Relaxed structures from a DFT study of the Σ17 (530)[001] symmetric tilt grain boundary in bcc Fe

They can include metastable forms and reference structures, such as a clean host or a free molecule. Learned potentials proposed many of the starting structures, and made any amorphous part.

One form of the boundary (Fe56, net moment 150.9 μB), relaxed in r2SCAN:
{"group": "Cmcm", "cell": {"a": 2.866, "b": 16.714, "c": 28.195}, "sites": [["Fe", "4b", 0, 0.5, 0], ["Fe", "4c", 0, 0.1629, 0.75], ["Fe", "4c", 0, 0.2113, 0.25], ["Fe", "4c", 0, 0.4622, 0.25], ["Fe", "8f", 0, 0.0291, 0.0689], ["Fe", "8f", 0, 0.06, 0.667], ["Fe", "8f", 0, 0.0755, 0.2075], ["Fe", "8f", 0, 0.1162, 0.521], ["Fe", "8f", 0, 0.1751, 0.1165], ["Fe", "8f", 0, 0.2042, 0.6055], ["Fe", "8f", 0, 0.2656, 0.0351], ["Fe", "8f", 0, 0.3012, 0.6833], ["Fe", "8f", 0, 0.3211, 0.1772], ["Fe", "8f", 0, 0.3537, 0.5485], ["Fe", "8f", 0, 0.4141, 0.0922], ["Fe", "8f", 0, 0.4432, 0.6376]]}

One form of the boundary (Fe52, net moment 140 μB), relaxed in r2SCAN:
{"group": "P2_1", "cell": {"a": 2.866, "b": 26.208, "c": 8.479, "beta": 99.73}, "sites": [["Fe", "2a", 0.0214, 0.1545, 0.246], ["Fe", "2a", 0.0256, 0.9157, 0.3087], ["Fe", "2a", 0.0601, 0.5078, 0.8686], ["Fe", "2a", 0.094, 0.0649, 0.4274], ["Fe", "2a", 0.1135, 0.2683, 0.7816], ["Fe", "2a", 0.1414, 0.3545, 0.9861], ["Fe", "2a", 0.1581, 0.6038, 0.0432], ["Fe", "2a", 0.1695, 0.8132, 0.4887], ["Fe", "2a", 0.1783, 0.9703, 0.6018], ["Fe", "2a", 0.2056, 0.4523, 0.1625], ["Fe", "2a", 0.2072, 0.3055, 0.2696], ["Fe", "2a", 0.2227, 0.2257, 0.5261], ["Fe", "2a", 0.2241, 0.1188, 0.7188], ["Fe", "2a", 0.2753, 0.8786, 0.7802], ["Fe", "2a", 0.2757, 0.7716, 0.9737], ["Fe", "2a", 0.2925, 0.6919, 0.231], ["Fe", "2a", 0.2952, 0.5451, 0.3385], ["Fe", "2a", 0.321, 0.0271, 0.8972], ["Fe", "2a", 0.3306, 0.1841, 0.0106], ["Fe", "2a", 0.3424, 0.3936, 0.4578], ["Fe", "2a", 0.3598, 0.6428, 0.5148], ["Fe", "2a", 0.3877, 0.729, 0.7186], ["Fe", "2a", 0.4052, 0.9325, 0.0716], ["Fe", "2a", 0.4406, 0.4896, 0.6325], ["Fe", "2a", 0.4736, 0.0817, 0.1903], ["Fe", "2a", 0.4775, 0.8429, 0.2531]]}

One form of the boundary (Fe52, net moment 140 μB), relaxed in r2SCAN:
{"group": "P2_1/c", "cell": {"a": 2.866, "b": 26.206, "c": 8.479, "beta": 99.73}, "sites": [["Fe", "4e", 0.0432, 0.0464, 0.088], ["Fe", "4e", 0.0621, 0.6932, 0.5196], ["Fe", "4e", 0.1153, 0.6051, 0.7075], ["Fe", "4e", 0.1549, 0.1441, 0.2641], ["Fe", "4e", 0.1917, 0.5091, 0.882], ["Fe", "4e", 0.2248, 0.6558, 0.9967], ["Fe", "4e", 0.2831, 0.083, 0.5591], ["Fe", "4e", 0.3032, 0.727, 0.2766], ["Fe", "4e", 0.3193, 0.1854, 0.7388], ["Fe", "4e", 0.3312, 0.2303, 0.4682], ["Fe", "4e", 0.3336, 0.5662, 0.178], ["Fe", "4e", 0.4236, 0.0284, 0.8523], ["Fe", "4e", 0.495, 0.6201, 0.4695]]}

One form of the boundary (Fe52, net moment 140 μB), relaxed in r2SCAN:
{"group": "P2_1", "cell": {"a": 2.866, "b": 26.207, "c": 8.479, "beta": 99.73}, "sites": [["Fe", "2a", 0.0427, 0.4877, 0.3368], ["Fe", "2a", 0.0438, 0.8949, 0.8393], ["Fe", "2a", 0.0604, 0.2481, 0.2686], ["Fe", "2a", 0.0634, 0.1346, 0.7702], ["Fe", "2a", 0.1143, 0.3363, 0.4561], ["Fe", "2a", 0.1159, 0.0465, 0.9585], ["Fe", "2a", 0.1549, 0.7973, 0.0155], ["Fe", "2a", 0.1554, 0.5856, 0.5132], ["Fe", "2a", 0.1913, 0.4322, 0.6307], ["Fe", "2a", 0.1921, 0.9504, 0.1332], ["Fe", "2a", 0.2242, 0.0972, 0.2476], ["Fe", "2a", 0.2248, 0.2855, 0.7454], ["Fe", "2a", 0.2829, 0.5243, 0.808], ["Fe", "2a", 0.2835, 0.8583, 0.3104], ["Fe", "2a", 0.3006, 0.1686, 0.5267], ["Fe", "2a", 0.3046, 0.2145, 0.0259], ["Fe", "2a", 0.3183, 0.6269, 0.9881], ["Fe", "2a", 0.3211, 0.756, 0.49], ["Fe", "2a", 0.3298, 0.711, 0.2187], ["Fe", "2a", 0.3332, 0.3752, 0.9267], ["Fe", "2a", 0.3332, 0.6718, 0.7181], ["Fe", "2a", 0.3338, 0.0076, 0.4291], ["Fe", "2a", 0.4231, 0.4698, 0.101], ["Fe", "2a", 0.4242, 0.9129, 0.6035], ["Fe", "2a", 0.4941, 0.3212, 0.2181], ["Fe", "2a", 0.4956, 0.0614, 0.7205]]}

The cleaved cell (Fe56, net moment 151.9 μB), relaxed in r2SCAN:
56
Lattice="2.8665 0 0 -1.4332 8.3572 0 0 0 41.1951" pbc="T T F"
Fe 1.434 6.945 7.063
Fe 0.001 4.978 7.473
Fe 1.434 2.979 7.888
Fe 0.001 0.985 8.342
Fe 0.001 7.403 8.921
Fe 1.434 5.43 9.416
Fe 0.001 3.454 9.84
Fe 1.434 1.488 10.318
Fe 1.434 7.894 10.879
Fe 0.001 5.937 11.386
Fe 1.434 3.967 11.816
Fe 0.001 1.994 12.265
Fe 1.434 0.034 12.821
Fe 1.434 6.446 13.37
Fe 0.001 4.486 13.797
Fe 1.434 2.492 14.199
Fe 0.001 0.526 14.76
Fe 0.001 6.956 15.395
Fe 1.434 4.986 15.784
Fe 0.001 2.972 16.11
Fe 1.434 0.989 16.696
Fe 1.434 7.394 17.513
Fe 0.001 5.409 17.808
Fe 1.434 3.366 17.985
Fe 0.001 1.301 18.665
Fe 0.001 3.571 19.862
Fe 1.434 5.675 19.864
Fe 0.001 7.762 19.869
Fe 0.001 1.291 21.066
Fe 1.434 3.353 21.738
Fe 0.001 5.398 21.919
Fe 1.434 7.382 22.22
Fe 1.434 0.974 23.036
Fe 0.001 2.958 23.613
Fe 1.434 4.974 23.939
Fe 0.001 6.942 24.336
Fe 0.001 0.51 24.974
Fe 1.434 2.477 25.522
Fe 0.001 4.476 25.924
Fe 1.434 6.438 26.364
Fe 1.434 0.021 26.925
Fe 0.001 1.984 27.454
Fe 1.434 3.964 27.891
Fe 0.001 5.931 28.35
Fe 1.434 7.881 28.89
Fe 1.434 1.481 29.407
Fe 0.001 3.461 29.848
Fe 1.434 5.434 30.31
Fe 0.001 7.382 30.859
Fe 0.001 0.981 31.374
Fe 1.434 2.96 31.808
Fe 0.001 4.944 32.273
Fe 1.434 6.883 32.845
Fe 1.434 0.512 33.322
Fe 0.001 2.516 33.747
Fe 1.434 4.495 34.132
